Relaxed surfaces of MoSI (F-43m)

Miller indices refer to the conventional cell with roughly a = 10.3 Å. A slab's termination, or an adsorbate's site, needn't be the most stable one. Unless it was free, the lattice is the bulk crystal's, which may come from another functional.

A (100) slab (12 I, 12 Mo and 12 S atoms), relaxed in r2SCAN+rVV10:
36
Lattice="7.1808 0 0 0 7.1808 0 0 0 27.3645" pbc="T T F"
I 0 1.864 6.835
I 0 5.317 6.835
S 3.59 1.744 7.103
S 3.59 5.437 7.103
Mo 2.204 3.59 7.524
Mo 4.977 3.59 7.524
Mo 3.59 2.202 9.437
Mo 3.59 4.979 9.437
I 1.762 0 9.746
I 5.419 0 9.746
S 1.709 3.59 9.782
S 5.472 3.59 9.782
I 3.59 1.812 12.33
I 3.59 5.368 12.33
S 0 1.881 12.37
S 0 5.3 12.37
Mo 1.371 0 12.695
Mo 5.809 0 12.695
Mo 0 1.371 14.67
Mo 0 5.809 14.67
S 1.881 0 14.995
S 5.3 0 14.995
I 1.812 3.59 15.035
I 5.368 3.59 15.035
S 3.59 1.709 17.583
I 0 1.762 17.618
I 0 5.419 17.618
S 3.59 5.472 17.583
Mo 2.202 3.59 17.928
Mo 4.979 3.59 17.928
Mo 3.59 2.204 19.841
Mo 3.59 4.977 19.841
S 1.744 3.59 20.261
S 5.437 3.59 20.261
I 1.864 0 20.529
I 5.317 0 20.529

A (210) slab (20 I, 20 Mo and 20 S atoms), relaxed in r2SCAN+rVV10:
60
Lattice="10.1553 0 0 -5.0776 11.3539 0 0 0 27.1906" pbc="T T F"
S -1.391 8.56 7.16
Mo 0.828 8.735 7.786
I -3.821 10.994 8.034
I -0.969 5.073 8.208
S 1.214 10.945 8.344
Mo -1.082 10.408 8.614
I 3.742 1.811 9.207
S 8.87 1.679 9.443
Mo -1 7.771 9.4
S 1.35 7.34 9.54
I 6.342 7.409 9.499
Mo 0.995 1.793 9.97
Mo 0.938 9.557 10.297
I 6.399 3.994 10.648
I 3.806 9.645 10.622
S 1.391 3.992 10.671
Mo -0.924 3.571 10.784
S -1.372 9.661 10.777
Mo 9.167 0.971 11.679
S 1.318 0.472 11.846
I 6.305 0.594 11.843
S 3.77 6.205 11.818
I -1.236 6.252 11.8
Mo 6.066 6.374 12.266
Mo 0.979 2.687 12.585
I 3.824 2.813 13.038
S 8.833 2.885 13.001
I 1.26 8.538 12.994
S -3.733 8.573 13.014
Mo 4.125 8.115 13.149
Mo 4.125 5.51 14.041
I 1.26 5.087 14.196
S 6.422 5.052 14.177
S -1.323 10.74 14.189
I 3.824 10.812 14.153
Mo 0.979 10.937 14.606
Mo 6.066 7.251 14.925
I 1.227 1.677 15.348
S 6.395 1.798 15.345
I -1.236 7.372 15.391
S 3.77 7.42 15.373
Mo 4.09 1.3 15.512
S -1.372 3.964 16.414
Mo -0.924 10.054 16.407
I -3.757 9.631 16.542
S 1.391 9.632 16.52
I 3.806 3.979 16.569
Mo 0.938 4.068 16.893
Mo 6.072 0.478 17.221
S 3.793 0.592 17.747
I 6.342 6.215 17.691
S 1.35 6.284 17.651
Mo -1 5.854 17.791
I 8.82 0.46 17.984
Mo -1.082 3.216 18.576
S 1.214 2.68 18.846
I -0.969 8.552 18.983
I 6.335 2.631 19.157
Mo 0.828 4.89 19.404
S -1.391 5.065 20.031

A (100) slab (16 I, 16 Mo and 16 S atoms), relaxed in r2SCAN+rVV10 with the first 16 atoms held:
48
Lattice="7.1808 0 0 0 7.1808 0 0 0 32.4421" pbc="T T F"
Mo 1.369 0 12.714
Mo 5.812 0 12.714
Mo 0 1.369 14.65
Mo 0 5.812 14.65
S 1.859 0 14.997
S 5.322 0 14.997
I 1.791 3.59 14.954
I 5.389 3.59 14.954
S 3.59 1.731 17.445
S 3.59 5.45 17.445
I 0 1.799 17.488
I 0 5.382 17.488
Mo 2.221 3.59 17.792
Mo 4.96 3.59 17.792
Mo 3.59 2.221 19.728
Mo 3.59 4.96 19.728
I 0 1.864 6.84
I 0 5.317 6.84
S 3.59 1.745 7.108
S 3.59 5.435 7.108
Mo 2.204 3.59 7.529
Mo 4.977 3.59 7.529
Mo 3.59 2.202 9.442
Mo 3.59 4.979 9.442
I 1.761 0 9.748
I 5.419 0 9.748
S 1.71 3.59 9.788
S 5.47 3.59 9.788
I 3.59 1.807 12.332
S 0 1.872 12.349
S 0 5.309 12.349
I 3.59 5.374 12.332
I 1.783 0 20.111
I 5.398 0 20.111
S 1.719 3.59 20.093
S 5.462 3.59 20.093
I 3.59 1.829 22.694
S 0 1.88 22.654
S 0 5.301 22.654
I 3.59 5.352 22.694
Mo 1.389 0 23
Mo 5.792 0 23
Mo 0 1.387 24.913
Mo 0 5.794 24.913
S 1.845 0 25.334
S 5.336 0 25.334
I 1.726 3.59 25.602
I 5.454 3.59 25.602
